Relaxed point defects in InAlN2 (Pna21)

Each is one defect in a periodic cell, named by the atoms that it adds and removes. Nearby atoms may have rearranged, and its site needn't be the most stable one. Unless it was free, the lattice is the bulk crystal's, which may come from another functional.

One N vacancy (Al16In16N31, charge +3), relaxed in r2SCAN+rVV10:
63
Lattice="-5.7023 -6.6328 5.3494 5.7023 -6.6328 5.3494 -5.7023 6.6328 5.3494" pbc="T T T"
N 0.604 -2.337 2.151
N -2.247 -0.961 2.175
Al -0.424 -0.863 2.689
N -3.147 -2.621 4.562
N -0.329 -0.679 4.557
N -3.44 -5.647 4.847
N -0.591 -4.3 4.841
N -3.45 0.974 4.843
N 2.26 -5.65 4.854
In -5.197 -2.528 4.936
In 0.52 -2.494 5.344
In -2.316 -0.797 5.334
In -5.188 4.135 5.333
Al -5.252 -5.806 5.355
Al 0.45 -5.785 5.358
Al -2.405 -4.153 5.352
Al 3.272 -4.135 5.352
Al -5.265 0.835 5.353
Al -2.452 2.491 5.368
N -5.34 -5.969 7.233
N 0.328 -5.973 7.22
N -2.518 -4.007 7.238
N 3.169 -3.992 7.237
N -5.358 0.669 7.235
N -2.544 2.627 7.237
N -2.267 -7.608 7.523
N 0.586 -2.349 7.517
N -2.235 -0.931 7.509
N 0.589 -8.989 7.577
Al -3.292 -9.114 8.038
Al 2.453 -9.108 8.011
Al -0.466 -7.458 8.014
In -3.361 -5.822 8.045
In 2.287 -5.846 8.028
In -0.452 -4.173 8.02
Al -0.396 -0.822 8.038
In -3.375 0.831 8.048
In -6.211 2.555 8.022
In -6.396 -4.407 8.108
Al -2.856 -2.498 8.165
Al -6.388 -0.488 8.159
N -3.188 -9.26 9.913
N -0.359 -7.298 9.91
N -8.892 -2.63 9.914
N -3.192 -2.619 9.943
N -6.041 -0.698 9.927
N -0.332 -0.679 9.911
N -0.603 -10.942 10.198
N -3.444 -5.647 10.199
N -6.297 -4.287 10.216
N -0.594 -4.297 10.189
In -2.357 -7.451 10.682
Al -5.248 -5.817 10.709
Al -2.402 -4.171 10.722
In -5.187 -2.5 10.726
In -8.08 -0.829 10.724
In -2.309 -0.775 10.722
N -5.367 -5.95 12.575
N -2.498 -3.995 12.588
N -2.307 -7.592 12.859
In -6.274 -4.184 13.319
Al -3.305 -9.109 13.401
In -3.419 -5.755 13.38

One N vacancy (Al16In16N31, charge +1), loosely relaxed in r2SCAN+rVV10:
63
Lattice="-5.7023 -6.6328 5.3494 5.7023 -6.6328 5.3494 -5.7023 6.6328 5.3494" pbc="T T T"
N 0.594 -2.321 2.162
N -2.252 -0.949 2.17
Al -0.512 -0.987 2.799
N -3.188 -2.621 4.56
N -0.338 -0.702 4.606
N -3.424 -5.649 4.83
N -0.592 -4.288 4.842
N 2.263 -5.651 4.851
N -3.448 0.982 4.851
Al -5.238 -5.76 5.104
In -5.169 4.118 5.331
Al 0.438 -5.798 5.358
Al 3.293 -4.151 5.366
Al -2.408 -4.132 5.359
In -5.181 -2.47 5.351
In 0.538 -2.524 5.387
In -2.354 -0.811 5.373
Al -5.268 0.834 5.363
Al -2.411 2.486 5.351
N 0.338 -5.938 7.235
N -2.532 -4.004 7.236
N -5.355 0.673 7.243
N -2.524 2.652 7.234
N 3.255 -4.019 7.251
N 0.58 -8.944 7.502
N -2.306 -7.555 7.535
N -5.111 -2.357 7.523
N -7.953 -0.98 7.501
N -2.251 -0.973 7.536
N 0.611 -2.366 7.55
Al -3.286 -9.098 8.044
Al 2.398 -9.108 8.033
Al -0.456 -7.436 8.032
In -3.527 -5.783 7.984
In 2.318 -5.791 8.032
In -6.133 -4.239 7.991
In -0.55 -4.157 8.031
Al -3.287 -2.481 8.037
Al -6.141 -0.847 8.035
Al -0.426 -0.848 8.035
In -3.364 0.831 8.026
In -6.223 2.473 8.018
N -3.184 -9.271 9.92
N -0.336 -7.309 9.909
N -8.878 -2.624 9.92
N -3.183 -2.625 9.914
N -6.04 -0.677 9.911
N -0.334 -0.69 9.937
N -0.587 -10.909 10.185
N -3.456 -5.65 10.192
N -6.294 -4.307 10.193
N -0.595 -4.292 10.206
In -2.334 -7.44 10.666
Al -5.265 -5.798 10.73
Al -2.419 -4.144 10.701
In -5.188 -2.498 10.666
In -8.023 -0.819 10.706
In -2.346 -0.817 10.688
N -5.362 -5.948 12.614
N -2.514 -3.981 12.585
In -3.336 -5.817 13.322
In -6.227 -4.105 13.324
Al -3.248 -9.127 13.39

One N vacancy (Al16In16N31, charge +2, atomic moments summing to 0.5 μB), loosely relaxed in r2SCAN+rVV10:
63
Lattice="-5.7023 -6.6328 5.3494 5.7023 -6.6328 5.3494 -5.7023 6.6328 5.3494" pbc="T T T"
N 0.595 -2.324 2.16
N -2.265 -0.956 2.161
Al -0.564 -1.077 2.829
N -3.181 -2.621 4.558
N -0.337 -0.692 4.599
N -3.424 -5.656 4.836
N 2.263 -5.654 4.85
N -0.593 -4.288 4.842
N -3.448 0.98 4.847
Al -5.237 -5.766 4.99
Al -2.409 -4.133 5.35
In -5.173 -2.468 5.338
In -5.172 4.113 5.33
Al 0.439 -5.798 5.359
Al 3.288 -4.157 5.363
In 0.543 -2.529 5.378
In -2.364 -0.807 5.377
Al -5.268 0.834 5.357
Al -2.425 2.483 5.355
N 0.334 -5.94 7.235
N -2.538 -3.998 7.231
N 3.227 -4.017 7.246
N -5.353 0.676 7.236
N -2.525 2.648 7.234
N 0.579 -8.952 7.513
N -2.292 -7.575 7.523
N 0.602 -2.359 7.535
N -5.101 -2.333 7.509
N -7.953 -0.985 7.511
N -2.253 -0.973 7.531
Al -3.286 -9.105 8.045
Al 2.394 -9.118 8.034
Al -0.445 -7.441 8.035
In -3.359 -5.784 8.049
In 2.312 -5.799 8.035
In -0.529 -4.149 8.028
Al -3.287 -2.473 8.041
Al -0.436 -0.854 8.022
Al -6.139 -0.828 8.036
In -3.366 0.83 8.027
In -6.222 2.457 8.019
In -6.216 -4.077 8.055
N -3.181 -9.273 9.918
N -0.339 -7.31 9.909
N -8.883 -2.629 9.916
N -3.186 -2.628 9.913
N -6.037 -0.678 9.911
N -0.341 -0.706 9.926
N -0.584 -10.912 10.205
N -3.453 -5.656 10.209
N -6.291 -4.301 10.206
N -0.597 -4.293 10.198
In -2.323 -7.462 10.686
Al -5.265 -5.799 10.734
Al -2.411 -4.135 10.707
In -5.177 -2.482 10.688
In -8.02 -0.829 10.693
In -2.347 -0.816 10.681
N -5.364 -5.943 12.624
N -2.512 -3.986 12.587
In -3.329 -5.821 13.312
In -6.237 -4.099 13.322
Al -3.271 -9.119 13.391

One N vacancy (Al16In16N31, charge -1), loosely relaxed in r2SCAN+rVV10:
63
Lattice="-5.7023 -6.6328 5.3494 5.7023 -6.6328 5.3494 -5.7023 6.6328 5.3494" pbc="T T T"
N 0.584 -2.322 2.177
N -2.262 -0.973 2.172
Al -0.45 -0.813 2.7
N -3.157 -2.657 4.504
N -0.348 -0.705 4.582
N 2.279 -5.637 4.842
N -0.585 -4.303 4.828
N -3.438 -5.669 4.852
N -3.469 0.971 4.851
Al 0.459 -5.792 5.34
Al -2.413 -4.152 5.328
In -2.367 -0.844 5.338
Al -5.285 0.822 5.343
Al -5.273 -5.762 5.37
Al 3.331 -4.129 5.37
In 0.516 -2.507 5.354
Al -2.445 2.462 5.397
In -5.186 4.153 5.351
In -5.126 -2.381 5.496
N -5.399 -5.93 7.244
N 0.362 -5.944 7.209
N -2.497 -4.016 7.212
N -5.383 0.676 7.234
N 3.24 -3.995 7.251
N -2.551 2.634 7.272
N 0.591 -8.963 7.451
N -2.269 -7.606 7.503
N 0.596 -2.36 7.536
N -7.984 -0.984 7.503
N -2.261 -0.995 7.532
Al -3.299 -9.108 8.048
Al 2.399 -9.113 8.004
Al -0.432 -7.462 7.991
In -3.407 -5.809 8.018
In 2.367 -5.79 8.023
In -0.503 -4.167 8.029
Al -3.236 -2.531 8.038
Al -6.198 -0.808 8.02
In -3.375 0.812 8.023
In -6.236 2.516 8.009
In -6.1 -3.987 8.101
Al -0.429 -0.846 8.057
N -0.369 -7.263 9.838
N -3.194 -9.264 9.923
N -8.893 -2.647 9.923
N -3.169 -2.621 9.907
N -6.019 -0.677 9.879
N -0.331 -0.665 9.925
N -0.559 -10.872 10.184
N -3.466 -5.658 10.199
N -0.596 -4.28 10.204
N -6.351 -4.367 10.332
In -5.209 -2.553 10.623
In -2.318 -7.45 10.666
Al -5.287 -5.831 10.746
Al -2.424 -4.158 10.7
In -8.028 -0.831 10.686
In -2.329 -0.808 10.705
N -5.365 -5.972 12.622
N -2.525 -4.007 12.569
Al -3.272 -9.14 13.392
In -3.381 -5.808 13.379
In -6.22 -4.114 13.366

One N vacancy (Al16In16N31, atomic moments summing to 0.6 μB), loosely relaxed in r2SCAN+rVV10:
63
Lattice="-5.7023 -6.6328 5.3494 5.7023 -6.6328 5.3494 -5.7023 6.6328 5.3494" pbc="T T T"
N 0.589 -2.322 2.168
N -2.26 -0.976 2.175
Al -0.445 -0.813 2.694
N -3.182 -2.649 4.54
N -0.344 -0.696 4.574
N -3.444 -5.665 4.849
N 2.27 -5.647 4.844
N -0.589 -4.303 4.832
N -3.457 0.973 4.848
Al -2.413 -4.154 5.337
In 0.515 -2.502 5.349
In -2.354 -0.833 5.326
Al -5.273 0.818 5.348
In -5.187 4.145 5.345
Al -5.273 -5.777 5.367
Al 0.452 -5.795 5.353
Al 3.309 -4.138 5.366
Al -2.431 2.474 5.371
In -5.155 -2.448 5.475
N 0.362 -5.956 7.226
N -5.388 -5.921 7.247
N -2.491 -4.023 7.224
N 3.22 -3.989 7.246
N -5.372 0.665 7.237
N -2.534 2.633 7.25
N 0.594 -8.971 7.477
N -2.26 -7.607 7.518
N 0.59 -2.352 7.529
N -7.996 -0.971 7.504
N -2.262 -0.982 7.517
Al -3.293 -9.113 8.04
Al 2.402 -9.114 8.023
Al -0.426 -7.472 8.017
In -3.396 -5.818 8.022
In 2.368 -5.795 8.021
In -0.488 -4.168 8.027
In -6.134 -3.996 8.034
Al -0.428 -0.836 8.046
In -3.369 0.821 8.025
In -6.228 2.518 8.01
Al -3.156 -2.524 8.057
Al -6.24 -0.751 8.054
N -3.196 -9.269 9.917
N -0.347 -7.306 9.884
N -8.895 -2.638 9.918
N -3.18 -2.627 9.908
N -6.031 -0.685 9.897
N -0.338 -0.672 9.919
N -0.577 -10.896 10.188
N -3.457 -5.659 10.197
N -6.323 -4.326 10.243
N -0.595 -4.293 10.202
In -2.328 -7.455 10.666
Al -5.281 -5.814 10.719
Al -2.419 -4.163 10.707
In -5.202 -2.532 10.665
In -8.043 -0.828 10.701
In -2.329 -0.808 10.709
N -5.379 -5.955 12.599
N -2.52 -4.002 12.579
Al -3.284 -9.129 13.39
In -3.398 -5.796 13.374
In -6.224 -4.117 13.376
